Relaxed point defects in MgCdS2 (P-4m2)

Each is one defect in a periodic cell, named by the atoms that it adds and removes. Nearby atoms may have rearranged, and its site needn't be the most stable one. Unless it was free, the lattice is the bulk crystal's, which may come from another functional.

One interstitial Cd atom (Cd13Mg12S24, charge +1, atomic moments summing to 0.6 μB), relaxed in r2SCAN:
49
Lattice="-4.0867 -8.1734 -5.7434 4.0867 -8.1734 5.7434 -8.1734 4.0867 5.7434" pbc="T T T"
Cd -6.274 -6.153 -2.765
Cd -2.042 -6.13 -2.711
S -2.082 -12.259 -1.376
S -6.096 -4.067 -1.351
S -6.14 -8.209 -1.319
S -2.042 -8.21 -1.335
S -2.02 -4.045 -1.345
Mg -0.108 -12.166 -0.005
Mg -8.17 -8.184 0.023
Mg -4.089 -8.176 0.001
Mg -0.002 -8.163 0.013
Mg -8.079 -4.163 0.005
Mg -4.056 -4.07 -0.003
Mg 0.011 -4.092 0.015
Mg -0.095 -0.102 -0.002
S -4.068 -10.225 1.34
S -4.045 -6.119 1.311
S -0.001 -6.127 1.345
S -4.061 -2.037 1.346
S -0.114 -14.307 1.415
S -0.021 -10.192 1.368
S -8.18 -6.144 1.361
S -0.009 -2.07 1.379
S -8.055 -2.031 1.415
Cd -6.137 -10.222 2.741
Cd -6.091 -5.985 2.767
Cd -2.056 -10.204 2.879
Cd 2.026 -10.215 2.851
Cd -10.222 -6.132 2.862
Cd -2.029 -6.108 2.859
Cd 2.019 -6.131 2.87
Cd -2.046 -2.058 2.887
Cd -5.97 -2.04 2.988
S -6.122 -12.399 4.349
S -6.136 -8.036 4.338
S -2.014 -8.158 4.365
S 2.026 -8.18 4.359
S -6.131 -4.092 4.423
S -2.06 -4.092 4.395
S -6.118 0.01 4.427
Cd -6.132 -10.213 5.736
Mg 0.013 -8.186 5.724
Mg -3.995 -8.078 5.72
Mg -4.084 -4.088 5.743
Mg -0.021 -4.089 5.726
S -4.108 -6.115 7.096
S 0.005 -6.141 7.053
S -4.122 -2.054 7.095
Cd -2.037 -6.273 8.514

S in place of one Mg atom (Cd12Mg11S25, charge +1, atomic moments summing to 0.7 μB), loosely relaxed in r2SCAN:
48
Lattice="-4.0867 -8.1734 -5.7434 4.0867 -8.1734 5.7434 -8.1734 4.0867 5.7434" pbc="T T T"
Cd -2.051 -10.203 -2.785
Cd -6.089 -6.106 -2.799
Cd -2.06 -6.122 -2.804
S -2.014 -12.259 -1.273
S -6.125 -8.163 -1.317
S -2.028 -8.162 -1.299
S -6.253 -4.064 -1.281
S -2.069 -4.08 -1.27
Mg -4.089 -12.259 0.024
Mg -4.078 -8.168 0.025
Mg -4.156 -4.082 0.029
Mg -0.014 -4.14 0.047
Mg 0.038 -12.231 0.056
Mg -8.276 -4.075 0.081
S -4.067 -10.222 1.387
S 0.008 -10.184 1.396
S 0.012 -6.176 1.406
S -8.24 -6.128 1.358
S -4.092 -6.127 1.376
S -8.227 -2.019 1.351
S -4.065 -2.03 1.366
S 0.008 -14.151 1.487
S -0.003 -2.231 1.514
Cd -6.177 -10.014 2.73
Cd -6.161 -6.106 2.841
Cd -6.151 -2.043 2.832
Cd -2.026 -10.231 2.913
Cd -2.053 -6.12 2.891
Cd -2.059 -2.047 2.941
S -6.383 -12.267 4.189
S 2.353 -8.189 4.219
S -1.909 -8.174 4.406
S -6.119 -8.149 4.385
S -6.148 -4.072 4.358
S -2.04 -4.105 4.431
S -6.175 -0.003 4.377
Mg -4.024 -8.212 5.665
Mg -4.113 -4.088 5.693
Mg -4.111 0.05 5.689
Mg 0.106 -8.176 5.798
Mg -8.15 -4.088 5.754
S -4.096 -6.161 6.999
S -4.109 -2.016 7.006
S 0.063 -6.134 7.112
Cd -6.087 -6.35 8.514
Cd -2.06 -6.314 8.45
Cd -6.09 -1.83 8.53
S -4.054 -4.218 11.095

S in place of one Mg atom (Cd12Mg11S25, charge +3, atomic moments summing to 0.7 μB), loosely relaxed in r2SCAN:
48
Lattice="-4.0867 -8.1734 -5.7434 4.0867 -8.1734 5.7434 -8.1734 4.0867 5.7434" pbc="T T T"
Cd -1.998 -6.166 -2.803
Cd -6.192 -6.118 -2.769
S -2.087 -12.239 -1.341
S -6.105 -8.173 -1.323
S -2.053 -8.161 -1.275
S -6.251 -4.076 -1.3
S -2.106 -4.1 -1.324
Mg 0.028 -8.153 0.041
Mg -4.172 -4.132 0.012
Mg -4.095 -8.213 0.073
Mg -8.195 -4.104 0.151
S -0.015 -1.854 1.143
S -4.101 -2.067 1.326
S -4.106 -10.263 1.434
S -0.014 -10.193 1.403
S -8.218 -6.186 1.357
S -4.116 -6.153 1.367
S -0.002 -6.095 1.388
S -8.214 -2.024 1.352
S -0.024 -14.111 1.503
Cd -6.198 -10.035 2.779
Cd -6.156 -2.102 2.845
Cd -2.05 -10.218 2.926
Cd -6.142 -6.136 2.87
Cd -2.088 -6.136 2.86
Cd -10.082 -6.061 2.997
Cd -2.239 -2.005 2.969
S -2.016 -4.076 4.341
S -6.135 -8.177 4.415
S -1.931 -8.157 4.388
S -6.159 -4.104 4.375
S -6.126 -0.047 4.375
S -6.502 -12.38 4.498
S 2.419 -8.299 4.487
Mg -8.189 -0.099 5.617
Mg -4.026 -8.21 5.662
Mg -8.189 -8.085 5.708
Mg -4.088 -4.113 5.65
Mg -4.084 -0.023 5.716
S -8.183 3.931 5.691
Mg -0.045 -4.075 5.767
Mg -0.011 -8.168 5.861
S -4.074 -6.15 6.999
S -4.092 -2.093 7.041
S 0.012 -6.109 7.129
Cd -6.078 -6.388 8.445
Cd -2.09 -6.348 8.484
Cd -6.086 -1.826 8.484

Mg in place of one S atom (Cd12Mg13S23, charge +1, atomic moments summing to 0.4 μB), relaxed in r2SCAN:
48
Lattice="-4.0867 -8.1734 -5.7434 4.0867 -8.1734 5.7434 -8.1734 4.0867 5.7434" pbc="T T T"
Cd -4.954 -6.119 -3.01
Cd -2.142 -6.146 -2.833
S -6.028 -8.038 -1.491
S -6.055 -4.238 -1.446
S -1.982 -8.234 -1.259
S -1.963 -4.052 -1.251
S -2.061 -12.317 -1.247
Mg -8.05 -8.116 -0.102
Mg -4.089 -8.183 -0.012
Mg -8.064 -4.13 -0.018
Mg -4.082 -4.099 -0.004
Mg 0.038 -12.088 0.08
Mg 0.038 -8.17 0.063
Mg -2.1 -14.296 0.224
S -4.103 -6.147 1.344
S -4.15 -2.059 1.346
S -4.129 -10.207 1.365
S -8.135 -6.16 1.368
S -0.003 -6.127 1.405
S -8.24 -2.091 1.38
S 0.039 -2.079 1.44
S 0.012 -10.163 1.493
Cd -2.106 -1.936 2.843
Cd -2.117 -10.329 2.91
Cd -6.138 -10.195 2.903
Cd -10.144 -6.058 2.878
Cd -6.1 -6.137 2.899
Cd -2.092 -6.141 2.871
Cd -6.189 -2.064 2.881
S -2.186 -8.222 4.332
S -2.153 -4.032 4.284
S -6.096 -12.236 4.437
S -6.146 -4.098 4.412
S -6.076 -0.007 4.394
S -6.174 -8.185 4.465
S 2.05 -8.088 4.49
Mg -0.231 -8.264 5.715
Mg -4.106 -4.077 5.736
Mg -0.236 -3.987 5.712
Mg -4.125 -8.191 5.819
Mg -8.089 -0.009 5.786
Mg -8.08 3.947 5.788
S -0.171 -6.123 6.923
S -4.02 -1.996 7.043
S -4.084 -6.1 7.136
Cd -6.065 -2.015 8.469
Cd -6.084 -6.198 8.669
Cd -2.05 -6.128 8.675
